Relaxed surfaces of C3Hf2Zr2Hg2 (P-3m1)

Miller indices refer to the conventional cell with roughly a = 3.3 Å, c = 15.0 Å. A slab's termination, or an adsorbate's site, needn't be the most stable one. Unless it was free, the lattice is the bulk crystal's, which may come from another functional.

A (0001) slab (3 C, 2 Hf, 2 Hg and 2 Zr atoms), relaxed in RPBE:
9
Lattice="3.3482 0 0 -1.6741 2.8996 0 0 0 27.8079" pbc="T T F"
Hg 0 1.933 7.493
Zr 0 0 10.007
C 0 1.933 11.162
Hf 1.674 0.967 12.611
C 0 0 13.904
Hf 0 1.933 15.197
C 1.674 0.967 16.646
Zr 0 0 17.801
Hg 1.674 0.967 20.315

A (0001) slab with O added as an adsorbate (12 C, 8 Hf, 8 Hg, 1 O and 8 Zr atoms), relaxed in RPBE with the first 20 atoms held:
37
Lattice="6.6964 0 0 -3.3482 5.7992 0 0 0 27.8079" pbc="T T F"
Hg 0 1.933 6.243
Hg 3.348 1.933 6.243
Hg -1.674 4.833 6.243
Hg 1.674 4.833 6.243
Zr 0 0 8.757
Zr 3.348 0 8.757
Zr -1.674 2.9 8.757
Zr 1.674 2.9 8.757
C 0 1.933 9.912
C 3.348 1.933 9.912
C -1.674 4.833 9.912
C 1.674 4.833 9.912
Hf 1.674 0.967 11.361
Hf 5.022 0.967 11.361
Hf 0 3.866 11.361
Hf 3.348 3.866 11.361
C 0 0 12.654
C 3.348 0 12.654
C -1.674 2.9 12.654
C 1.674 2.9 12.654
Hf 0 1.933 13.931
Hf 3.348 1.92 13.954
Hf -1.663 4.839 13.954
Hf 1.663 4.839 13.954
C 1.678 0.964 15.384
C 5.018 0.964 15.384
C 0 3.871 15.384
C 3.348 3.866 15.409
Zr 0 0.023 16.531
Zr -1.654 2.888 16.531
Zr 1.654 2.888 16.531
Zr 3.348 0 16.657
Hg 1.624 0.995 19.037
Hg 5.072 0.995 19.037
Hg 0 3.808 19.037
Hg 3.348 3.866 18.995
O 0 1.933 20.374
